Relaxed structures: Fm-3m CaF2(110) on Fdd2 Au2O3(010)

2 cells of CaF2(110) on 2 of Au2O3(010), with [1-10] along [001]; the film is strained by +0.2% and −2.9% in the plane and +1.1% along its normal. The learned potential PET-MAD placed the film on the substrate, for up to three pairs of terminations. DFT then relaxed up to 6 Å on each side of the interface, with the rest of the substrate held and the rest of the film rigid, and the same atoms of each slab alone.

The interface (28 Au, 20 Ca, 40 F and 42 O atoms), relaxed in r2SCAN+rVV10:
130
Lattice="3.8468 0 0 0 10.5419 0 0 0 53.76" pbc="T T F"
O 3.016 2.662 6.588
O 1.093 7.933 6.588
Au 0.563 1.391 7.101
Au 2.486 6.662 7.101
O 3.843 5.267 7.368
O 1.919 10.538 7.368
Au 2.688 3.848 8.106
Au 0.764 9.119 8.106
O 1.327 2.453 8.728
O 3.25 7.724 8.728
O 2.38 5.088 9.742
O 0.456 10.359 9.742
Au 1.875 1.235 10.226
Au 3.799 6.506 10.226
O 3.131 2.629 10.814
O 1.208 7.9 10.814
Au 1.897 4.037 11.386
Au 3.821 9.308 11.386
O 2.405 0.192 11.862
O 0.482 5.463 11.862
O 1.444 2.827 12.961
O 3.367 8.098 12.961
Au 2.864 1.401 13.432
Au 0.94 6.672 13.432
O 0.26 0 14.02
O 2.184 5.271 14.02
Au 0.94 3.87 14.607
Au 2.864 9.141 14.607
O 3.367 2.444 15.078
O 1.444 7.715 15.078
O 0.482 5.079 16.177
O 2.405 10.35 16.177
Au 3.825 1.234 16.647
Au 1.902 6.505 16.647
O 1.222 2.635 17.235
O 3.146 7.907 17.235
Au 3.825 4.037 17.823
Au 1.902 9.307 17.823
O 0.482 0.192 18.293
O 2.405 5.463 18.293
O 3.367 2.827 19.392
O 1.444 8.098 19.392
Au 0.94 1.401 19.863
Au 2.864 6.672 19.863
O 2.184 0 20.45
O 0.26 5.271 20.45
Au 2.864 3.87 21.038
Au 0.94 9.141 21.038
O 1.444 2.444 21.509
O 3.367 7.715 21.509
O 2.405 5.079 22.608
O 0.482 10.35 22.608
Au 1.892 1.243 23.082
Au 3.816 6.502 23.083
O 3.127 2.642 23.69
O 1.195 7.908 23.666
Au 3.794 9.312 24.219
Au 1.896 4.054 24.263
O 2.395 0.182 24.707
O 0.461 5.454 24.736
O 3.277 8.119 25.746
O 1.49 2.87 25.853
Au 2.885 1.354 26.301
Au 0.832 6.699 26.316
O 0.266 10.505 26.999
O 1.958 5.341 27.182
Au 2.8 9.08 27.414
Au 0.756 3.793 27.454
O 1.32 7.834 27.843
O 3.393 2.316 27.906
F 3.794 4.584 29.161
F 2.556 9.974 29.236
Ca 0.849 1.029 29.524
Ca 1.276 6.388 29.625
F 3.182 7.348 29.921
F 2.804 1.796 30.293
F 0.975 10.299 31.421
F 1.19 5.056 31.474
Ca 2.973 3.591 31.644
Ca 2.993 8.919 31.576
F 1.129 7.686 31.666
F 1.001 2.479 31.779
Ca 1.038 1.015 33.498
F 3.034 4.956 33.495
Ca 1.102 6.292 33.504
F 3.027 7.597 33.527
F 2.956 10.214 33.472
F 2.957 2.305 33.582
F 1.07 2.328 35.443
Ca 2.993 3.648 35.443
F 1.069 4.968 35.443
F 1.07 7.599 35.443
Ca 2.993 8.919 35.443
F 1.069 10.239 35.443
Ca 1.07 1.013 37.383
F 2.993 2.333 37.383
F 2.993 4.963 37.382
Ca 1.07 6.284 37.383
F 2.993 7.604 37.383
F 2.993 10.234 37.382
F 1.07 2.328 39.322
Ca 2.993 3.648 39.322
F 1.069 4.968 39.322
F 1.07 7.599 39.322
Ca 2.993 8.919 39.322
F 1.069 10.239 39.322
Ca 1.07 1.013 41.261
F 2.993 2.333 41.261
F 2.993 4.963 41.261
Ca 1.07 6.284 41.261
F 2.993 7.604 41.261
F 2.993 10.234 41.261
F 1.071 2.324 43.21
Ca 2.993 3.648 43.181
F 1.07 4.97 43.209
F 1.071 7.595 43.21
Ca 2.993 8.919 43.181
F 1.07 10.241 43.209
F 2.994 2.327 45.118
F 2.994 4.968 45.118
F 2.994 7.598 45.118
F 2.994 10.239 45.118
Ca 1.07 1.011 45.209
Ca 1.07 6.282 45.209
Ca 2.996 3.646 46.922
Ca 2.996 8.917 46.922
F 1.072 2.376 47.098
F 1.073 4.913 47.09
F 1.072 7.647 47.098
F 1.073 10.184 47.09

The strained slab of Fm-3m CaF2(110) alone (20 Ca and 40 F atoms), relaxed in r2SCAN+rVV10:
60
Lattice="3.8468 0 0 0 10.5419 0 0 0 30.72" pbc="T T F"
F 2.984 2.267 6.643
F 2.984 4.994 6.642
F 2.984 7.538 6.643
F 2.984 10.265 6.642
Ca 1.06 0.996 6.796
Ca 1.06 6.266 6.796
Ca 2.984 3.631 8.518
Ca 2.984 8.902 8.518
F 1.06 2.316 8.606
F 1.06 4.947 8.606
F 1.06 7.587 8.606
F 1.06 10.218 8.606
Ca 1.06 0.996 10.54
F 2.983 2.318 10.511
F 2.983 4.945 10.51
Ca 1.06 6.267 10.54
F 2.983 7.589 10.511
F 2.983 10.216 10.51
F 1.06 2.312 12.451
Ca 2.983 3.632 12.451
F 1.059 4.952 12.451
F 1.06 7.583 12.451
Ca 2.983 8.903 12.451
F 1.059 10.223 12.451
Ca 1.059 0.997 14.39
F 2.983 2.317 14.39
F 2.983 4.947 14.39
Ca 1.059 6.268 14.39
F 2.983 7.588 14.39
F 2.983 10.218 14.39
F 1.06 2.312 16.329
Ca 2.983 3.632 16.33
F 1.059 4.952 16.33
F 1.06 7.583 16.329
Ca 2.983 8.903 16.33
F 1.059 10.223 16.33
Ca 1.059 0.997 18.269
F 2.983 2.317 18.269
F 2.983 4.947 18.269
Ca 1.059 6.268 18.269
F 2.983 7.588 18.269
F 2.983 10.218 18.269
F 1.061 2.308 20.218
Ca 2.983 3.632 20.189
F 1.06 4.954 20.217
F 1.061 7.579 20.218
Ca 2.983 8.903 20.189
F 1.06 10.225 20.217
F 2.984 2.311 22.126
F 2.984 4.952 22.126
F 2.984 7.582 22.126
F 2.984 10.223 22.126
Ca 1.06 0.995 22.217
Ca 1.06 6.266 22.217
Ca 2.986 3.63 23.93
Ca 2.986 8.901 23.93
F 1.062 2.36 24.106
F 1.063 4.897 24.099
F 1.062 7.631 24.106
F 1.063 10.168 24.099
